Relaxed structures from a DFT study of an ordered monolayer of the phosphonic acid C12H24F3O3P (R-PO(OH)2 → RPO3H* + ½ H2, R = 12,12,12-trifluorododecyl) on bare Mo(110)

They can include metastable forms, forms that only their symmetry keeps from distorting, and reference structures, such as a clean host or a free molecule. Many lattices were held, and may come from another functional. Learned potentials proposed many of the starting structures, and made any amorphous part.

A slab (12 C, 3 F, 23 H, 12 Mo, 3 O and 1 P atoms), relaxed in rev-vdW-DF2 with the first 6 atoms held:
54
Lattice="0.9076 5.1342 0 -3.6304 2.5671 0 0 0 42" pbc="T T F"
Mo -1.815 1.284 1
Mo -2.723 3.851 1
Mo 0 3.851 1
Mo 0 0 3.223
Mo -0.908 2.567 3.223
Mo -1.815 5.134 3.223
Mo -0.001 3.848 5.449
Mo -2.725 3.85 5.438
Mo -0.91 6.417 5.457
Mo -0.005 0.009 7.606
Mo -0.914 2.568 7.598
Mo -1.808 5.139 7.651
O -3.496 2.613 9.845
O -1.771 5.308 9.82
H -0.319 1.509 10.042
O -1.033 2.242 9.961
P -1.568 6.726 10.34
C -1.545 6.654 12.146
H -2.765 4.879 12.266
H -0.584 6.179 12.42
H -2.412 2.556 12.529
H -0.037 3.804 12.531
C -2.708 5.867 12.759
C -2.538 5.682 14.268
H -0.094 1.311 14.388
H -1.559 5.198 14.459
H -0.989 2.783 14.78
H -2.482 6.672 14.763
C -0.011 2.281 14.918
C 0.228 2.019 16.405
H -2.427 4.077 16.532
H -0.072 5.36 16.516
H 0.324 2.985 16.94
H -1.842 1.7 16.963
C -0.868 1.181 17.065
C -0.598 0.887 18.54
H -3.257 2.929 18.636
H -0.924 4.242 18.657
H -0.476 1.842 19.09
H -1.749 5.726 19.144
C -0.782 5.189 19.215
H 0.474 4.311 20.74
C -0.472 4.883 20.679
H -1.757 3.146 20.864
H -0.286 5.827 21.222
H -2.528 4.67 21.327
C -1.581 4.103 21.39
H -0.291 3.269 22.935
C -1.232 3.829 22.856
F -2.549 1.831 22.959
H -1.096 4.767 23.414
C -2.275 3.033 23.586
F 0.148 1.118 23.656
F -1.917 2.737 24.861

A slab (12 C, 3 F, 23 H, 12 Mo, 3 O and 1 P atoms), relaxed in rev-vdW-DF2 with the first 6 atoms held:
54
Lattice="0.9076 5.1342 0 -3.6304 2.5671 0 0 0 42" pbc="T T F"
Mo -1.815 1.284 1
Mo -2.723 3.851 1
Mo 0 3.851 1
Mo 0 0 3.223
Mo -0.908 2.567 3.223
Mo -1.815 5.134 3.223
Mo -2.72 3.858 5.447
Mo -0.91 6.408 5.445
Mo 0.001 3.851 5.464
Mo -0.886 2.572 7.565
Mo 0.878 5.14 7.578
Mo -1.791 5.168 7.687
O -2.294 6.487 9.516
O -1.177 3.411 9.676
P 0.18 3.437 10.424
H -2.453 4.036 10.441
O -3.094 4.581 11.018
H -0.23 5.499 11.46
C -0.013 4.494 11.863
H -2.44 2.232 12.27
H -0.925 4.154 12.386
C -2.454 7.113 12.826
H -2.287 6.113 13.269
H -0.129 1.43 13.46
C 0.032 0.443 13.931
H -1.509 3.316 14.42
H -0.003 5.333 14.461
C -2.461 3.11 14.948
H -2.319 2.132 15.448
H -2.833 5.17 15.493
C -2.701 4.193 16
H -0.031 1.428 16.516
H -0.624 4.512 16.526
C -1.585 4.308 17.038
H -1.452 3.331 17.544
H -1.971 6.368 17.58
C -1.842 5.391 18.086
H -0.673 0.556 18.634
H -2.806 5.189 18.594
C -0.735 5.505 19.136
H -1.964 2.446 19.664
H -0.621 4.531 19.652
C -1.902 1.463 20.173
H -1.983 6.433 20.639
H 0.154 1.705 20.812
C -0.836 1.519 21.268
H 0.135 5.671 21.769
H -1.17 3.598 21.855
C -1.138 2.595 22.312
H -2.115 2.418 22.786
F -2.485 5.499 22.938
C -0.124 2.65 23.424
F -0.021 1.465 24.093
F -0.404 3.615 24.337

A slab (12 C, 3 F, 23 H, 12 Mo, 3 O and 1 P atoms), relaxed in rev-vdW-DF2 with the first 6 atoms held:
54
Lattice="0.9076 5.1342 0 -3.6304 2.5671 0 0 0 42" pbc="T T F"
Mo -1.815 1.284 1
Mo -2.723 3.851 1
Mo 0 3.851 1
Mo 0 0 3.223
Mo -0.908 2.567 3.223
Mo -1.815 5.134 3.223
Mo 0.002 3.851 5.438
Mo -0.91 6.415 5.446
Mo -2.723 3.849 5.458
Mo -0.899 2.567 7.601
Mo -1.812 5.131 7.6
Mo -0.004 0.012 7.651
O -3.477 2.663 9.844
O -0.905 2.711 9.807
O -2.086 4.906 9.967
H -3.022 5.326 10.037
P -2.199 3.327 10.337
C -2.131 3.293 12.14
H -1.58 1.193 12.188
H -1.165 3.76 12.406
H -2.921 3.957 12.536
H -2.356 6.638 12.605
C -2.236 1.888 12.745
C -1.867 1.894 14.23
H -0.837 2.29 14.342
H -0.403 4.94 14.359
H -2.518 2.61 14.77
H -2.076 5.269 14.829
C -1.042 5.661 14.907
H -0.489 0.956 16.442
C -0.617 5.699 16.375
H -0.072 3.608 16.518
H -1.247 6.428 16.921
H -1.727 3.959 17.029
C -0.688 4.343 17.074
C -0.226 4.393 18.53
H 0.814 4.774 18.57
H 0.312 2.301 18.691
H -0.836 5.134 19.084
H -1.335 2.665 19.218
C -0.294 3.044 19.246
C 0.184 3.117 20.695
H -2.412 6.078 20.721
H -2.846 3.614 20.89
H -0.428 3.854 21.249
H -0.888 1.364 21.374
C 0.137 1.77 21.417
C -3.041 4.463 22.874
H -1.995 4.799 22.93
F -2.466 2.156 22.975
H -0.012 2.638 23.422
C -3.117 3.174 23.642
F 0.141 5.288 23.837
F -2.54 3.266 24.871

A slab (12 C, 3 F, 23 H, 12 Mo, 3 O and 1 P atoms), relaxed in rev-vdW-DF2 with the first 6 atoms held:
54
Lattice="0.9076 5.1342 0 -3.6304 2.5671 0 0 0 42" pbc="T T F"
Mo -1.815 1.284 1
Mo -2.723 3.851 1
Mo 0 3.851 1
Mo 0 0 3.223
Mo -0.908 2.567 3.223
Mo -1.815 5.134 3.223
Mo -0.909 6.415 5.424
Mo -2.723 3.85 5.463
Mo -0.001 3.85 5.464
Mo 0.901 5.132 7.535
Mo -0.93 2.567 7.649
Mo -1.798 5.139 7.673
O -0.84 2.448 9.812
O -1.929 5.369 9.793
H -2.134 2.907 10.525
P -3.139 4.863 10.584
O -2.936 3.345 10.997
H 0.033 4.249 11.764
C 0.285 3.23 12.104
H -1.233 6.111 12.472
H -0.607 2.825 12.618
C -2.139 5.844 13.047
H -1.955 4.843 13.479
H -3.417 2.729 13.695
C -2.36 6.87 14.161
H -1.175 2.017 14.658
H 0.324 4.069 14.689
C -2.132 1.818 15.18
H -2.479 3.879 15.737
H -1.095 5.969 15.674
C -2.364 2.898 16.239
H -3.331 2.709 16.747
H -0.284 3.175 16.781
C -1.253 2.992 17.285
H -1.145 2.013 17.793
H -1.598 5.061 17.82
C -1.498 4.082 18.329
H -2.473 3.903 18.825
H 0.576 4.35 18.903
C -0.402 4.175 19.392
H -0.309 3.198 19.905
H -0.716 6.251 19.919
C -0.661 5.269 20.428
H -1.654 5.109 20.888
H -3.146 2.932 21.079
C 0.398 5.324 21.53
H 0.451 4.346 22.041
H -0.844 2.275 22.088
C -0.811 1.279 22.56
H -0.88 6.244 23.038
F -2.156 4.181 23.178
C 0.204 1.353 23.67
F -3.331 2.75 24.368
F -0.069 2.341 24.561

A slab (24 C, 6 F, 46 H, 28 Mo, 6 O and 2 P atoms), relaxed in rev-vdW-DF2 with the first 14 atoms held:
112
Lattice="4.538 10.2683 0 -3.6304 2.5671 0 0 0 42" pbc="T T F"
Mo -1.815 1.284 1
Mo -2.723 3.851 1
Mo 0 3.851 1
Mo -0.908 6.418 1
Mo 1.815 6.418 1
Mo 0.908 8.985 1
Mo 3.63 8.985 1
Mo 0 0 3.223
Mo -0.908 2.567 3.223
Mo -1.815 5.134 3.223
Mo 0.908 5.134 3.223
Mo 0 7.701 3.223
Mo 2.723 7.701 3.223
Mo 1.815 10.268 3.223
Mo 3.628 8.987 5.412
Mo -1.801 1.279 5.466
Mo -0.007 3.84 5.459
Mo -2.711 3.852 5.475
Mo -0.896 6.431 5.462
Mo 1.81 6.417 5.482
Mo 0.896 8.991 5.467
Mo 1.81 10.259 7.539
Mo -1.795 5.11 7.579
Mo 0.879 5.166 7.592
Mo 2.723 7.725 7.58
Mo 4.52 10.259 7.565
Mo -0.909 2.519 7.732
Mo -0.026 7.695 7.74
O -2.409 2.49 9.462
O 2.157 5.201 9.549
O 0.723 2.461 9.665
O 1.744 7.746 9.662
P -2.499 3.72 10.397
P 2.173 6.47 10.438
H -0.333 3.535 10.542
H 0.719 8.814 10.493
O -1.089 3.89 11.111
O -0.01 9.218 11.067
H -1.026 0.734 11.175
H 0.051 6.232 11.379
C -0.051 0.789 11.696
H 1.252 11.493 11.741
C 1.056 6.308 11.834
H 1.353 4.193 12.209
H -0.101 1.658 12.377
H 1.088 7.269 12.379
C 1.139 12.324 12.46
C 1.298 5.135 12.786
H 2.7 9.3 12.869
H -2.444 2.148 13.008
H -0.792 5.016 13.275
H 2.274 5.251 13.291
C 3.643 9.422 13.438
H 0.418 9.871 13.59
C 0.17 5.036 13.816
H 0.398 2.906 14.077
H 3.477 10.282 14.117
C 0.273 10.732 14.27
H 0.157 5.952 14.44
C 0.257 3.803 14.712
H 1.821 7.756 14.694
H 1.222 10.85 14.829
H -1.877 3.543 14.927
C 2.772 7.863 15.252
H 1.159 3.86 15.352
H -0.509 8.299 15.454
C -0.985 3.604 15.581
H -0.755 1.468 15.825
H 2.628 8.737 15.918
C -0.634 9.183 16.11
H -1.14 4.499 16.216
C -0.919 2.359 16.463
H 0.906 6.264 16.536
H 0.32 9.283 16.665
H 1.479 12.352 16.667
H -0.03 2.421 17.121
C 1.856 6.36 17.095
C -2.167 2.144 17.32
H -1.412 6.804 17.338
H 2.568 10.27 17.556
H 1.729 7.251 17.743
H -2.327 3.033 17.963
C 2.046 5.125 17.977
C 2.452 11.164 18.199
H -0.058 4.735 18.275
H 0.327 10.868 18.506
H -0.666 7.806 18.585
H -1.169 0.945 18.815
C 0.85 4.873 18.894
C 1.243 10.984 19.117
H 1.185 2.757 19.21
H 0.665 5.774 19.506
H 1.51 8.864 19.483
H 1.1 11.903 19.713
C 1.022 3.666 19.817
H -1.114 3.321 20.118
C 1.383 9.794 20.067
H -1.71 6.37 20.441
H 2.876 6.938 20.42
C -0.2 3.472 20.716
H 2.297 9.92 20.673
F 0.121 1.111 20.944
C 0.174 9.66 20.994
F 0.45 7.303 21.311
H -0.365 4.358 21.352
C -0.087 2.291 21.643
H 0.039 10.573 21.598
C 0.285 8.515 21.966
F -1.216 2.096 22.379
F 0.956 2.407 22.515
F -0.825 8.377 22.74
F 1.354 8.642 22.804

A slab (24 C, 6 F, 46 H, 28 Mo, 6 O and 2 P atoms), relaxed in rev-vdW-DF2 with the first 14 atoms held:
112
Lattice="4.538 10.2683 0 -3.6304 2.5671 0 0 0 42" pbc="T T F"
Mo -1.815 1.284 1
Mo -2.723 3.851 1
Mo 0 3.851 1
Mo -0.908 6.418 1
Mo 1.815 6.418 1
Mo 0.908 8.985 1
Mo 3.63 8.985 1
Mo 0 0 3.223
Mo -0.908 2.567 3.223
Mo -1.815 5.134 3.223
Mo 0.908 5.134 3.223
Mo 0 7.701 3.223
Mo 2.723 7.701 3.223
Mo 1.815 10.268 3.223
Mo 3.626 8.989 5.443
Mo 2.716 11.539 5.424
Mo -2.71 3.851 5.465
Mo 0.008 3.851 5.473
Mo -0.916 6.42 5.474
Mo 1.816 6.436 5.46
Mo 0.897 8.978 5.478
Mo 1.841 10.288 7.548
Mo -0.938 2.522 7.573
Mo 0.901 5.135 7.552
Mo 0.937 12.811 7.558
Mo -0.027 7.731 7.693
Mo 2.722 7.764 7.671
Mo -1.812 5.093 7.763
O 0.298 2.503 9.449
O -0.283 5.006 9.486
O 2.949 7.797 9.851
O -0.219 7.84 9.958
P 0.094 3.765 10.336
H 2.107 8.866 10.52
H -1.43 6.978 10.603
P -0.065 9.206 10.665
H -2.112 3.333 10.975
O 1.45 9.511 10.987
O 1.408 4.051 11.15
C -1.172 3.411 11.552
H -0.817 1.278 11.676
H 1.622 6.577 11.943
H -1.264 4.302 12.199
C 2.685 6.633 12.237
C -0.925 2.135 12.366
H -0.386 7.139 12.656
H 2.83 7.627 12.698
H 1.527 12.018 12.758
H 0.024 2.223 12.927
C -0.611 8.064 13.214
C -2.074 1.858 13.336
H 0.934 5.096 13.538
H 2.799 10.002 13.519
H 0.299 8.31 13.787
H -2.216 2.735 13.998
C 1.845 5.211 14.153
C 2.682 10.877 14.188
H -1.396 5.663 14.323
H 0.592 10.513 14.607
H -0.905 0.703 14.748
H 1.664 6.084 14.811
C -1.606 6.518 14.997
H -0.087 3.522 15.194
C 1.54 10.617 15.17
H 1.917 8.496 15.402
H -0.715 6.616 15.646
H 1.403 11.505 15.819
C 0.8 3.627 15.851
H -2.475 4.066 16.034
C 1.747 9.382 16.047
H -0.352 8.989 16.382
H 0.578 4.486 16.515
H 2.674 9.502 16.639
C 0.956 2.364 16.697
H -1.157 1.955 16.935
C 0.57 9.106 16.983
H 0.952 6.988 17.233
H -1.776 5.028 17.339
C -0.26 2.068 17.574
H 0.397 9.993 17.624
H 0.972 12.774 17.808
C 0.753 7.873 17.868
H -1.354 7.463 18.125
H -0.464 2.944 18.221
C -0.09 0.828 18.451
H 1.657 7.999 18.496
C -0.458 7.602 18.761
H 2.347 10.693 18.796
H -2.797 3.496 19.049
H -0.117 5.485 19.056
H -0.663 8.496 19.379
C 3.268 10.854 19.391
C -0.288 6.386 19.673
H 3.666 8.751 19.74
H -1.447 1.494 19.993
H 1.21 3.448 19.959
H 0.608 6.516 20.302
C 3.485 9.668 20.332
C -1.513 6.175 20.564
H 1.365 9.278 20.679
F -1.143 3.819 20.795
H 0.762 12.411 20.936
H 1.938 4.489 21.202
C 2.286 9.458 21.257
C -1.391 4.993 21.49
F 2.639 7.104 21.513
H 2.11 10.349 21.881
F -2.531 4.773 22.204
C 2.443 8.295 22.201
F -0.369 5.13 22.383
F 1.346 8.104 22.98
F 3.516 8.435 23.033

A slab (24 C, 6 F, 46 H, 28 Mo, 6 O and 2 P atoms), relaxed in rev-vdW-DF2 with the first 14 atoms held:
112
Lattice="4.538 10.2683 0 -3.6304 2.5671 0 0 0 42" pbc="T T F"
Mo -1.815 1.284 1
Mo -2.723 3.851 1
Mo 0 3.851 1
Mo -0.908 6.418 1
Mo 1.815 6.418 1
Mo 0.908 8.985 1
Mo 3.63 8.985 1
Mo 0 0 3.223
Mo -0.908 2.567 3.223
Mo -1.815 5.134 3.223
Mo 0.908 5.134 3.223
Mo 0 7.701 3.223
Mo 2.723 7.701 3.223
Mo 1.815 10.268 3.223
Mo 3.627 8.99 5.443
Mo 2.718 11.54 5.423
Mo -2.709 3.851 5.464
Mo 0.009 3.851 5.473
Mo -0.915 6.42 5.474
Mo 1.816 6.437 5.46
Mo 0.898 8.978 5.48
Mo 1.842 10.289 7.548
Mo -0.937 2.523 7.572
Mo 0.904 5.136 7.552
Mo 0.938 12.812 7.557
Mo -0.026 7.732 7.694
Mo 2.725 7.766 7.671
Mo -1.813 5.092 7.76
O 0.296 2.503 9.448
O -0.282 5.007 9.484
O 2.955 7.801 9.852
O -0.223 7.841 9.958
P 0.092 3.765 10.334
H 2.107 8.865 10.523
H -1.434 6.979 10.605
P -0.066 9.207 10.665
H -2.115 3.33 10.96
O 1.449 9.507 10.992
O 1.405 4.05 11.152
C -1.18 3.411 11.545
H -0.808 1.28 11.677
H 1.618 6.58 11.937
H -1.279 4.304 12.188
C 2.68 6.635 12.234
C -0.938 2.137 12.363
H -0.394 7.142 12.662
H 2.825 7.63 12.694
H 1.513 11.987 12.713
H -0.001 2.236 12.943
C -0.622 8.068 13.215
C -2.103 1.851 13.311
H 0.92 5.102 13.526
H 2.784 10 13.527
H 0.284 8.315 13.794
H -2.274 2.733 13.961
C 1.828 5.218 14.148
C 2.657 10.884 14.182
H -1.419 5.67 14.323
H 0.567 10.519 14.601
H -0.933 0.724 14.745
H 1.642 6.093 14.801
C -1.63 6.527 14.994
H -0.111 3.531 15.185
C 1.514 10.629 15.164
H 1.9 8.512 15.409
H -0.741 6.626 15.647
C 0.772 3.639 15.845
H 1.375 11.521 15.806
H -2.503 4.079 16.034
C 1.725 9.401 16.049
H -0.372 9.002 16.384
H 0.547 4.5 16.506
H 2.651 9.528 16.641
C 0.929 2.379 16.695
H -1.184 1.969 16.942
C 0.55 9.125 16.984
H 0.944 7.01 17.238
H -1.803 5.046 17.334
C -0.284 2.085 17.576
H 0.372 10.013 17.623
H 0.958 12.794 17.815
C 0.737 7.895 17.872
H -1.368 7.471 18.122
H -0.486 2.963 18.222
C -0.107 0.848 18.456
H 1.638 8.027 18.503
C -0.475 7.615 18.76
H 2.331 10.712 18.804
H -2.815 3.522 19.053
H -0.12 5.5 19.05
H -0.686 8.506 19.38
C 3.253 10.871 19.397
C -0.297 6.399 19.669
H 3.645 8.766 19.741
H -1.461 1.509 20.003
H 1.204 3.443 19.96
H 0.599 6.533 20.297
C 3.47 9.682 20.335
C -1.518 6.176 20.563
H 1.349 9.303 20.683
F -1.133 3.823 20.782
H 0.749 12.42 20.937
H 1.927 4.487 21.203
C 2.271 9.476 21.261
C -1.38 4.994 21.484
F 2.62 7.12 21.515
H 2.101 10.366 21.888
F -2.509 4.763 22.211
C 2.42 8.31 22.202
F -0.348 5.134 22.366
F 1.316 8.121 22.972
F 3.487 8.447 23.043

A slab (12 C, 3 F, 23 H, 16 Mo, 3 O and 1 P atoms), relaxed in rev-vdW-DF2 with the first 8 atoms held:
58
Lattice="-5.4456 0 0 -0.9076 -5.1342 0 0 0 42" pbc="T T F"
Mo -5.446 -3.851 1
Mo -2.723 -3.851 1
Mo -3.63 -1.284 1
Mo -0.908 -1.284 1
Mo -4.538 -2.567 3.223
Mo -1.815 -2.567 3.223
Mo -2.723 0 3.223
Mo 0 0 3.223
Mo -5.457 -3.863 5.451
Mo -2.716 -3.845 5.456
Mo -3.63 -1.284 5.453
Mo -0.908 -1.282 5.466
Mo -6.34 -5.132 7.639
Mo -3.633 -5.104 7.603
Mo -4.541 -2.593 7.583
Mo -1.806 -2.549 7.636
O -4.857 -1.469 9.505
O -2.311 -1.129 9.476
H -3.066 -3.641 9.961
P -3.542 -1.587 10.315
O -3.263 -3.086 10.787
H -5.589 -4.045 11.093
C -5.669 -4.742 11.944
C -3.671 -0.685 11.866
H -0.313 -0.078 11.866
H -2.68 -0.231 12.039
H -0.949 -2.115 12.622
H -3.819 -1.441 12.656
C -5.526 -3.986 13.266
H -4.491 -3.594 13.334
H -2.099 -3.21 13.391
C -1.06 -2.832 13.458
H -5.629 -4.697 14.11
H -1.681 -0.201 14.236
C -0.854 -2.122 14.797
H -5.253 -1.762 14.865
H -2.852 -1.308 14.961
C -1.805 -0.952 15.039
H -0.966 -2.858 15.618
H -3.329 -3.478 15.873
C -1.607 -0.284 16.398
H -1.469 -5.062 16.489
H -4.518 -4.614 16.518
C -3.476 -4.256 16.646
H -1.734 -1.039 17.198
H -4.092 -1.643 17.673
C -3.331 -3.644 18.039
H -5.342 -2.848 18.023
H -2.3 -3.27 18.18
C -4.328 -2.517 18.307
H -3.468 -4.438 18.794
F -5.943 -4.995 19.355
C -4.327 -2.108 19.783
F -1.144 -1.343 19.809
H -3.331 -1.77 20.104
C -5.287 -0.997 20.091
H -4.611 -2.961 20.421
F -5.258 -0.621 21.402

A slab (12 C, 3 F, 23 H, 16 Mo, 3 O and 1 P atoms), relaxed in rev-vdW-DF2 with the first 8 atoms held:
58
Lattice="-5.4456 0 0 -0.9076 -5.1342 0 0 0 42" pbc="T T F"
Mo -5.446 -3.851 1
Mo -2.723 -3.851 1
Mo -3.63 -1.284 1
Mo -0.908 -1.284 1
Mo -4.538 -2.567 3.223
Mo -1.815 -2.567 3.223
Mo -2.723 0 3.223
Mo 0 0 3.223
Mo -5.458 -3.855 5.441
Mo -2.753 -3.838 5.467
Mo -3.618 -1.297 5.471
Mo -0.893 -1.292 5.456
Mo -6.343 -5.084 7.533
Mo -3.686 -5.114 7.636
Mo -1.726 -2.53 7.605
Mo -4.551 -2.582 7.726
O -2.12 -1.243 9.421
O -4.443 -2.247 9.846
H -2.038 -3.859 10.008
P -3.048 -2.001 10.43
O -2.321 -3.364 10.84
H -4.884 -4.395 11.199
H -5.15 -0.358 11.935
C -5.033 -5.092 12.042
C -3.113 -1.108 11.982
H -2.089 -0.728 12.151
H -5.737 -2.465 12.747
H -3.315 -1.849 12.775
C -4.884 -4.352 13.374
H -3.843 -3.98 13.456
H -1.448 -3.561 13.495
C -5.853 -3.191 13.574
H -5.004 -5.073 14.207
H -1.036 -0.57 14.38
C -5.657 -2.499 14.924
H -4.611 -2.137 15.005
H -2.213 -1.694 15.069
C -1.169 -1.334 15.17
H -5.774 -3.244 15.735
H -2.72 -3.875 16.041
C -0.995 -0.687 16.542
H -3.911 -5.03 16.65
H -5.398 -0.325 16.653
C -2.874 -4.669 16.798
H -1.127 -1.456 17.328
H -3.52 -2.081 17.861
C -2.747 -4.082 18.203
H -4.764 -3.299 18.192
H -1.72 -3.705 18.362
C -3.753 -2.965 18.483
H -2.888 -4.891 18.942
F -4.468 -0.321 19.571
C -3.757 -2.575 19.964
F -0.576 -1.812 20.001
H -2.762 -2.241 20.292
C -4.718 -1.469 20.287
H -4.041 -3.436 20.59
F -4.691 -1.115 21.604

A slab (12 C, 3 F, 23 H, 16 Mo, 3 O and 1 P atoms), relaxed in rev-vdW-DF2 with the first 8 atoms held:
58
Lattice="-5.4456 0 0 -0.9076 -5.1342 0 0 0 42" pbc="T T F"
Mo -5.446 -3.851 1
Mo -2.723 -3.851 1
Mo -3.63 -1.284 1
Mo -0.908 -1.284 1
Mo -4.538 -2.567 3.223
Mo -1.815 -2.567 3.223
Mo -2.723 0 3.223
Mo 0 0 3.223
Mo -3.616 -1.282 5.441
Mo -5.457 -3.836 5.472
Mo -2.74 -3.839 5.465
Mo -0.881 -1.302 5.466
Mo -2.743 -0.049 7.54
Mo -1.918 -2.589 7.622
Mo -5.394 -0.02 7.601
Mo -4.524 -2.55 7.74
O -1.494 -3.953 9.4
O -4.751 -2.685 9.915
H -4.3 -0.641 10.307
P -5.825 -3.643 10.448
O -5.213 -5.026 10.964
H -1.747 -2.08 11.544
H -2.78 -4.424 11.753
C -1.191 -2.966 11.904
C -2.13 -4 12.54
H -5.868 -2.607 12.612
H -1.525 -4.838 12.931
H -3.653 -2.638 13.267
H -4.461 -5.036 13.421
C -3.016 -3.454 13.661
C -3.884 -4.572 14.244
H -2.393 -3.001 14.457
H -2.313 -0.236 14.632
H -5.514 -3.345 14.986
H -5.336 -0.628 15.006
C -4.846 -4.149 15.353
C -4.779 -0.189 15.858
H -4.28 -3.708 16.198
H -4.103 -0.991 16.215
H -1.903 -4.162 16.621
H -1.724 -1.432 16.617
C -1.221 -4.961 16.973
C -1.136 -1.02 17.462
H -6.109 -4.527 17.823
H -0.455 -1.833 17.777
H -3.668 -4.993 18.302
H -3.496 -2.271 18.267
C -2.078 -0.671 18.615
C -2.896 -1.868 19.103
H -2.216 -2.674 19.425
H -1.492 -0.262 19.46
F -5.304 -3.325 19.848
H -4.563 -0.733 19.944
C -3.823 -1.486 20.26
C -4.586 -2.651 20.823
H -3.252 -1.048 21.094
F -3.772 -3.586 21.404
F -5.497 -2.271 21.765
